Relaxed structures: CsZn4P2As

In CsZn4P2As, one Zn atom in 16 was replaced by B, Al or Ga. All runs used one cell of 32 atoms, in which the atoms and the lattice relaxed.

CsZn4P2As (P4/mmm), relaxed in r2SCAN+rVV10:
{"group": "P4/mmm", "cell": {"a": 4.073, "c": 10.433}, "sites": [["As", "1b", 0, 0, 0.5], ["Cs", "1a", 0, 0, 0], ["P", "2h", 0.5, 0.5, 0.2206], ["Zn", "4i", 0, 0.5, 0.3418]]}

B substituting for Zn in CsZn4P2As (P4/mmm), 1 in 16, relaxed in r2SCAN:
32
Lattice="0 8.2571 0 -8.1651 0 0 4.0826 4.1285 10.3642" pbc="T T T"
Cs -4.083 0.044 0.043
Cs -4.083 4.085 0.043
P -6.158 6.193 2.316
P -2.007 6.193 2.316
P -6.446 2.064 2.501
P -1.719 2.064 2.501
Zn -4.083 6.193 3.496
Zn -6.064 4.168 3.55
Zn -2.101 4.168 3.55
Zn -6.064 8.218 3.55
Zn -2.101 8.218 3.55
Zn -4.083 2.064 3.651
B 0 2.064 3.653
Zn 0 6.193 3.733
As 0 3.852 5.038
As 0 8.533 5.038
As -4.083 4.137 5.196
As -4.083 8.248 5.196
Zn 0 6.193 6.501
Zn -1.973 4.08 6.752
Zn 1.973 4.08 6.752
Zn -4.083 6.193 6.845
Zn -1.973 8.306 6.752
Zn 1.973 8.306 6.752
Zn -4.083 10.321 6.806
Zn 0 10.321 6.994
P -1.963 6.193 7.921
P 1.963 6.193 7.921
P -2.069 10.321 8.11
P 2.069 10.321 8.11
Cs -4.083 4.139 10.345
Cs -4.083 8.247 10.345

B substituting for Zn in CsZn4P2As (P4/mmm), 1 in 16, relaxed in PBEsol:
32
Lattice="0 8.1771 0 -8.1006 0 0 4.0503 4.0885 10.1753" pbc="T T T"
Cs -4.05 0.046 0.044
Cs -4.05 4.042 0.044
P -6.118 6.133 2.212
P -1.983 6.133 2.212
P -6.403 2.044 2.402
P -1.697 2.044 2.402
Zn -4.05 6.133 3.397
Zn -6.009 4.131 3.468
Zn -2.092 4.131 3.468
Zn -6.009 8.134 3.468
Zn -2.092 8.134 3.468
Zn -4.05 2.044 3.557
B 0 2.044 3.553
Zn 0 6.133 3.659
As 0 3.783 4.94
As 0 8.483 4.94
As -4.05 4.11 5.108
As -4.05 8.156 5.108
Zn 0 6.133 6.374
Zn -1.953 4.035 6.65
Zn 1.953 4.035 6.65
Zn -1.953 8.231 6.65
Zn 1.953 8.231 6.65
Zn -4.05 10.221 6.691
Zn -4.05 6.133 6.755
Zn 0 10.221 6.92
P -1.934 6.133 7.826
P 1.934 6.133 7.826
P -2.063 10.221 8.031
P 2.063 10.221 8.031
Cs -4.05 4.101 10.15
Cs -4.05 8.165 10.15

B substituting for Zn in CsZn4P2As (P4/mmm), 1 in 16, relaxed in r2SCAN+rVV10:
32
Lattice="0 8.2131 0 -8.1173 0 0 4.0587 4.1066 10.2487" pbc="T T T"
Cs -4.059 0.053 0.05
Cs -4.059 4.054 0.05
P -6.124 6.16 2.257
P -1.993 6.16 2.257
P -6.398 2.053 2.437
P -1.719 2.053 2.437
Zn -4.059 6.16 3.445
Zn -6.029 4.148 3.499
Zn -2.088 4.148 3.499
Zn -6.029 8.172 3.499
Zn -2.088 8.172 3.499
Zn -4.059 2.053 3.585
B 0 2.053 3.59
Zn 0 6.16 3.682
As 0 3.828 4.981
As 0 8.492 4.981
As -4.059 4.116 5.14
As -4.059 8.204 5.14
Zn 0 6.16 6.432
Zn -1.961 4.057 6.693
Zn 1.961 4.057 6.693
Zn -1.961 8.263 6.693
Zn 1.961 8.263 6.693
Zn -4.059 10.266 6.743
Zn -4.059 6.16 6.781
Zn 0 10.266 6.934
P -1.948 6.16 7.865
P 1.948 6.16 7.865
P -2.058 10.266 8.056
P 2.058 10.266 8.056
Cs -4.059 4.122 10.224
Cs -4.059 8.197 10.224

B substituting for Zn in CsZn4P2As (P4/mmm), 1 in 16, relaxed in HSE06:
32
Lattice="0 8.3165 0 -8.2313 0 0 4.1157 4.1582 10.4183" pbc="T T T"
Cs -4.116 0.034 0.03
Cs -4.116 4.125 0.03
P -6.202 6.237 2.324
P -2.029 6.237 2.324
P -6.534 2.079 2.526
P -1.697 2.079 2.526
Zn -4.116 6.237 3.518
Zn -6.124 4.197 3.571
Zn -2.107 4.197 3.571
Zn -6.124 8.277 3.571
Zn -2.107 8.277 3.571
Zn -4.116 2.079 3.666
B 0 2.079 3.685
Zn 0 6.237 3.734
As 0 3.869 5.064
As 0 8.605 5.064
As -4.116 4.169 5.218
As -4.116 8.306 5.218
Zn 0 6.237 6.563
Zn -1.996 4.113 6.783
Zn 1.996 4.113 6.783
Zn -1.996 8.361 6.783
Zn 1.996 8.361 6.783
Zn -4.116 10.396 6.836
Zn -4.116 6.237 6.871
Zn 0 10.396 7.032
P -1.981 6.237 7.969
P 1.981 6.237 7.969
P -2.088 10.396 8.146
P 2.088 10.396 8.146
Cs -4.116 4.161 10.409
Cs -4.116 8.314 10.409

Al substituting for Zn in CsZn4P2As (P4/mmm), 1 in 16, relaxed in r2SCAN:
32
Lattice="0 8.332 0 -8.259 0 0 4.1295 4.166 10.3644" pbc="T T T"
P -6.197 6.249 2.293
P -2.062 6.249 2.293
P -6.254 2.083 2.406
P -2.005 2.083 2.406
Zn -4.13 6.249 3.522
Zn 0 6.249 3.546
Zn -4.13 2.083 3.644
Zn -6.162 4.217 3.567
Zn -2.097 4.217 3.567
Zn -6.162 8.281 3.567
Zn -2.097 8.281 3.567
Al 0 2.083 3.718
As -4.13 4.186 5.176
As 0 4.167 5.154
As -4.13 8.312 5.176
As 0 8.331 5.154
Zn -2.066 4.162 6.796
Zn 2.066 4.162 6.796
Zn -4.13 6.249 6.795
Zn 0 6.249 6.795
Zn -2.066 8.336 6.796
Zn 2.066 8.336 6.796
Zn -4.13 10.415 6.773
Zn 0 10.415 6.81
P -2.055 6.249 8.008
P 2.055 6.249 8.008
P -2.066 10.415 8.016
P 2.066 10.415 8.016
Cs -4.13 4.161 10.337
Cs -4.13 8.336 10.337
Cs 0 4.174 10.363
Cs 0 8.324 10.363

Al substituting for Zn in CsZn4P2As (P4/mmm), 1 in 16, relaxed in PBEsol:
32
Lattice="0 8.2575 0 -8.183 0 0 4.0915 4.1288 10.1814" pbc="T T T"
P -6.138 6.193 2.177
P -2.045 6.193 2.177
P -6.189 2.064 2.31
P -1.994 2.064 2.31
Zn -4.091 6.193 3.43
Zn 0 6.193 3.437
Zn -6.108 4.184 3.478
Zn -2.075 4.184 3.478
Zn -6.108 8.202 3.478
Zn -2.075 8.202 3.478
Zn -4.091 2.064 3.567
Al 0 2.064 3.64
As -4.091 4.16 5.086
As 0 4.155 5.068
As -4.091 8.226 5.086
As 0 8.232 5.068
Zn -2.048 4.131 6.703
Zn 2.048 4.131 6.703
Zn -4.091 6.193 6.712
Zn 0 6.193 6.717
Zn -2.048 8.256 6.703
Zn 2.048 8.256 6.703
Zn -4.091 10.322 6.661
Zn 0 10.322 6.695
P -2.038 6.193 7.944
P 2.038 6.193 7.944
P -2.047 10.322 7.925
P 2.047 10.322 7.925
Cs -4.091 4.122 10.153
Cs 0 4.135 10.178
Cs -4.091 8.264 10.153
Cs 0 8.251 10.178

Al substituting for Zn in CsZn4P2As (P4/mmm), 1 in 16, relaxed in r2SCAN+rVV10:
32
Lattice="0 8.2898 0 -8.208 0 0 4.104 4.1449 10.2493" pbc="T T T"
Cs -4.104 0.012 0.003
Cs -4.104 4.133 0.003
P -6.159 6.217 2.231
P -2.049 6.217 2.231
P -6.213 2.072 2.343
P -1.995 2.072 2.343
Zn -6.124 4.197 3.51
Zn -2.084 4.197 3.51
Zn -4.104 6.217 3.47
Zn 0 6.217 3.492
Zn -6.124 8.238 3.51
Zn -2.084 8.238 3.51
Zn -4.104 2.072 3.59
Al 0 2.072 3.661
As 0 4.149 5.097
As -4.104 4.165 5.119
As -4.104 8.269 5.119
As 0 8.286 5.097
Zn -2.053 4.141 6.738
Zn 2.053 4.141 6.738
Zn -4.104 6.217 6.736
Zn 0 6.217 6.731
Zn -2.053 8.294 6.738
Zn 2.053 8.294 6.738
Zn -4.104 10.362 6.711
Zn 0 10.362 6.746
P -2.042 6.217 7.956
P 2.042 6.217 7.956
P -2.053 10.362 7.961
P 2.053 10.362 7.961
Cs -4.104 4.141 10.22
Cs -4.104 8.293 10.22

Ga substituting for Zn in CsZn4P2As (P4/mmm), 1 in 16, relaxed in r2SCAN:
32
Lattice="0 8.3285 0 -8.2702 0 0 4.1351 4.1642 10.3802" pbc="T T T"
P -6.199 6.246 2.276
P -2.071 6.246 2.276
P -6.239 2.082 2.427
P -2.031 2.082 2.427
Zn -4.135 6.246 3.517
Zn 0 6.246 3.514
Zn -4.135 2.082 3.644
Zn -6.162 4.224 3.571
Zn -2.109 4.224 3.571
Zn -6.162 8.268 3.571
Zn -2.109 8.268 3.571
Ga 0 2.082 3.765
As -4.135 4.198 5.192
As 0 4.24 5.166
As -4.135 8.295 5.192
As 0 8.253 5.166
Zn -2.056 4.178 6.796
Zn 2.056 4.178 6.796
Zn -4.135 6.246 6.836
Zn 0 6.246 6.842
Zn -2.056 8.315 6.796
Zn 2.056 8.315 6.796
Zn -4.135 10.411 6.77
Zn 0 10.411 6.779
P -2.062 10.411 7.998
P 2.062 10.411 7.998
P -2.067 6.246 8.055
P 2.067 6.246 8.055
Cs -4.135 4.164 10.367
Cs 0 4.17 10.375
Cs -4.135 8.328 10.367
Cs 0 8.322 10.375

Ga substituting for Zn in CsZn4P2As (P4/mmm), 1 in 16, relaxed in PBEsol:
32
Lattice="0 8.2486 0 -8.1907 0 0 4.0954 4.1243 10.202" pbc="T T T"
P -6.131 6.186 2.143
P -2.06 6.186 2.143
P -6.184 2.062 2.352
P -2.007 2.062 2.352
Zn -4.095 6.186 3.418
Zn 0 6.186 3.367
Zn -6.107 4.198 3.484
Zn -2.084 4.198 3.484
Zn -6.107 8.175 3.484
Zn -2.084 8.175 3.484
Zn -4.095 2.062 3.583
Ga 0 2.062 3.727
As -4.095 4.178 5.104
As 0 4.255 5.079
As 0 8.118 5.079
As -4.095 8.195 5.104
Zn 0 10.311 6.63
Zn -2.036 4.151 6.706
Zn 2.036 4.151 6.706
Zn -2.036 8.222 6.706
Zn 2.036 8.222 6.706
Zn -4.095 10.311 6.659
Zn -4.095 6.186 6.761
Zn 0 6.186 6.807
P -2.034 10.311 7.895
P 2.034 10.311 7.895
P -2.055 6.186 8.01
P 2.055 6.186 8.01
Cs -4.095 4.122 10.184
Cs 0 4.13 10.195
Cs 0 8.243 10.195
Cs -4.095 8.251 10.184

Ga substituting for Zn in CsZn4P2As (P4/mmm), 1 in 16, relaxed in r2SCAN+rVV10:
32
Lattice="0 8.2845 0 -8.2258 0 0 4.1129 4.1422 10.2568" pbc="T T T"
P -6.165 6.213 2.211
P -2.061 6.213 2.211
P -6.205 2.071 2.364
P -2.021 2.071 2.364
Zn 0 6.213 3.449
Zn -6.129 4.204 3.514
Zn -2.096 4.204 3.514
Zn -4.113 6.213 3.462
Zn -6.129 8.223 3.514
Zn -2.096 8.223 3.514
Zn -4.113 2.071 3.589
Ga 0 2.071 3.707
As -4.113 4.176 5.131
As 0 4.223 5.104
As 0 8.204 5.104
As -4.113 8.25 5.131
Zn -2.044 4.156 6.731
Zn 2.044 4.156 6.731
Zn -2.044 8.271 6.731
Zn 2.044 8.271 6.731
Zn -4.113 10.356 6.705
Zn 0 10.356 6.704
Zn -4.113 6.213 6.771
Zn 0 6.213 6.778
P -2.048 10.356 7.937
P 2.048 10.356 7.937
P -2.056 6.213 7.996
P 2.056 6.213 7.996
Cs -4.113 4.143 10.243
Cs -4.113 8.284 10.243
Cs 0 4.152 10.255
Cs 0 8.275 10.255

Ga substituting for Zn in CsZn4P2As (P4/mmm), 1 in 16, relaxed in HSE06:
32
Lattice="0 8.3838 0 -8.3273 0 0 4.1636 4.1919 10.4488" pbc="T T T"
P -6.244 6.288 2.307
P -2.083 6.288 2.307
P -6.277 2.096 2.423
P -2.05 2.096 2.423
Zn -6.208 4.242 3.596
Zn -2.119 4.242 3.596
Zn -4.164 6.288 3.552
Zn 0 6.288 3.562
Zn -6.208 8.333 3.596
Zn -2.119 8.333 3.596
Zn -4.164 2.096 3.651
Ga 0 2.096 3.748
As -4.164 4.216 5.224
As 0 4.235 5.199
As 0 8.341 5.199
As -4.164 8.36 5.224
Zn -2.073 4.197 6.845
Zn 2.073 4.197 6.845
Zn -2.073 8.378 6.845
Zn 2.073 8.378 6.845
Zn -4.164 10.48 6.82
Zn -4.164 6.288 6.865
Zn 0 6.288 6.872
Zn 0 10.48 6.86
P -2.079 6.288 8.096
P 2.079 6.288 8.096
P -2.082 10.48 8.069
P 2.082 10.48 8.069
Cs -4.164 4.191 10.436
Cs 0 4.192 10.439
Cs -4.164 8.385 10.436
Cs 0 8.383 10.439
